Relaxed surfaces of AgIn2AsTe2 (I-4m2)

Miller indices refer to the conventional cell with roughly a = 4.5 Å, c = 19.5 Å. A slab's termination, or an adsorbate's site, needn't be the most stable one. Unless it was free, the lattice is the bulk crystal's, which may come from another functional.

A (100) slab with H2O added as an adsorbate (8 Ag, 8 As, 2 H, 16 In, 1 O and 16 Te atoms), relaxed in r2SCAN with the first 24 atoms held:
51
Lattice="8.8992 0 0 0 19.4618 0 0 0 21.0744" pbc="T T F"
Te 2.225 11.198 5.669
Te 6.674 11.198 5.669
As 2.225 4.616 5.81
As 6.674 4.616 5.81
Te 2.225 17.5 5.842
Te 6.674 17.5 5.842
In 0 5.862 6.457
In 4.45 5.862 6.457
In 0 12.58 6.586
In 4.45 12.58 6.586
Ag 0 18.832 6.639
Ag 4.45 18.832 6.639
Te 0 1.663 8.175
Te 4.45 1.663 8.175
In 2.225 3.389 8.175
In 6.674 3.389 8.175
Te 0 8.068 8.175
Te 4.45 8.068 8.175
Ag 2.225 9.731 8.175
Ag 6.674 9.731 8.175
As 0 14.596 8.175
As 4.45 14.596 8.175
In 2.225 16.072 8.175
In 6.674 16.072 8.175
As 2.225 4.955 10.275
As 6.674 4.958 10.311
Te 2.225 11.345 10.438
Te 6.674 11.338 10.445
Te 6.674 17.846 10.428
Te 2.225 17.851 10.425
In 0.016 6.463 10.539
In 4.433 6.463 10.539
In 0 13.118 10.461
In 4.45 13.118 10.461
Ag 4.453 0.168 10.558
Ag 8.896 0.168 10.558
In 6.674 3.029 12.012
Ag 2.225 9.141 12.084
Ag 6.674 9.143 12.108
In 2.225 15.637 12.112
In 6.674 15.634 12.117
In 2.225 3.308 12.262
As 0.001 14.387 12.789
As 4.448 14.387 12.789
Te 0.009 7.777 12.929
Te 4.441 7.777 12.929
Te 0.021 1.711 12.96
Te 4.428 1.711 12.96
H 1.458 5.592 13.756
H 2.991 5.592 13.756
O 2.225 4.988 13.853

A (100) slab (8 Ag, 8 As, 16 In and 16 Te atoms), relaxed in r2SCAN with the first 24 atoms held:
48
Lattice="8.8992 0 0 0 19.4618 0 0 0 21.0744" pbc="T T F"
Te 2.225 11.198 5.669
Te 6.674 11.198 5.669
As 2.225 4.616 5.81
As 6.674 4.616 5.81
Te 2.225 17.5 5.842
Te 6.674 17.5 5.842
In 0 5.862 6.457
In 4.45 5.862 6.457
In 0 12.58 6.586
In 4.45 12.58 6.586
Ag 0 18.832 6.639
Ag 4.45 18.832 6.639
Te 0 1.663 8.175
Te 4.45 1.663 8.175
In 2.225 3.389 8.175
In 6.674 3.389 8.175
Te 0 8.068 8.175
Te 4.45 8.068 8.175
Ag 2.225 9.731 8.175
Ag 6.674 9.731 8.175
As 0 14.596 8.175
As 4.45 14.596 8.175
In 2.225 16.072 8.175
In 6.674 16.072 8.175
As 2.225 4.953 10.318
As 6.674 4.954 10.318
Te 2.225 11.363 10.426
Te 6.674 11.361 10.427
Te 2.225 17.826 10.434
Te 6.674 17.822 10.436
Ag 4.453 0.114 10.514
Ag 8.896 0.114 10.514
In -0.001 13.124 10.453
In 4.45 13.124 10.453
In 0.001 6.483 10.584
In 4.449 6.483 10.584
In 2.225 2.995 11.982
In 6.674 2.996 11.982
Ag 2.225 9.165 12.079
Ag 6.674 9.162 12.079
In 2.225 15.616 12.134
In 6.674 15.612 12.136
As 0.001 14.369 12.8
As 4.449 14.369 12.8
Te 0 1.622 12.94
Te 4.45 1.622 12.94
Te 0.001 7.84 12.926
Te 4.449 7.84 12.926
